Relaxed crystal structures

Mg5VRh6 (Cmmm), relaxed in r2SCAN:
{"group": "Cmmm", "cell": {"a": 4.333, "b": 12.98, "c": 6.169}, "sites": [["Mg", "2a", 0, 0, 0], ["Mg", "4i", 0, 0.3327, 0], ["Mg", "4j", 0, 0.3293, 0.5], ["V", "2d", 0, 0, 0.5], ["Rh", "4l", 0, 0.5, 0.2642], ["Rh", "8n", 0, 0.1592, 0.2571]]}

V2NiGa (F-43m), relaxed in r2SCAN:
{"group": "F-43m", "cell": {"a": 5.949}, "sites": [["V", "4a", 0, 0, 0], ["V", "4c", 0.25, 0.25, 0.25], ["Ni", "4b", 0.5, 0.5, 0.5], ["Ga", "4d", 0.75, 0.75, 0.75]]}

V6Mo5Rh (Immm), relaxed in r2SCAN:
{"group": "Immm", "cell": {"a": 4.31, "b": 6.085, "c": 12.93}, "sites": [["V", "4g", 0, 0.2461, 0], ["V", "8l", 0, 0.2519, 0.3324], ["Mo", "2b", 0, 0.5, 0.5], ["Mo", "4i", 0, 0, 0.1671], ["Mo", "4j", 0.5, 0, 0.3361], ["Rh", "2c", 0.5, 0.5, 0]]}

VRu4Ga3 (I4/mmm), relaxed in r2SCAN:
{"group": "I4/mmm", "cell": {"a": 4.237, "c": 11.938}, "sites": [["V", "2a", 0, 0, 0], ["Ru", "8g", 0, 0.5, 0.1253], ["Ga", "2b", 0, 0, 0.5], ["Ga", "4e", 0, 0, 0.2496]]}

VRu4Ga3 (R-3m), relaxed in r2SCAN:
{"group": "R-3m", "cell": {"a": 4.238, "c": 20.689}, "sites": [["V", "3a", 0, 0, 0], ["Ru", "6c", 0, 0, 0.1238], ["Ru", "6c", 0, 0, 0.3746], ["Ga", "6c", 0, 0, 0.2513], ["Ga", "3b", 0, 0, 0.5]]}
